Relaxed crystal structures

Ac2CoMnO6 (P-1), relaxed in r2SCAN+U:
{"group": "P-1", "cell": {"a": 5.562, "b": 5.566, "c": 5.583, "alpha": 60.12, "beta": 60.44, "gamma": 60.34}, "sites": [["Ac", "2i", 0.2507, 0.2499, 0.249], ["Co", "1a", 0, 0, 0], ["Mn", "1h", 0.5, 0.5, 0.5], ["O", "2i", 0.7395, 0.2386, 0.2786], ["O", "2i", 0.2912, 0.755, 0.2263], ["O", "2i", 0.2253, 0.2917, 0.7276]]}
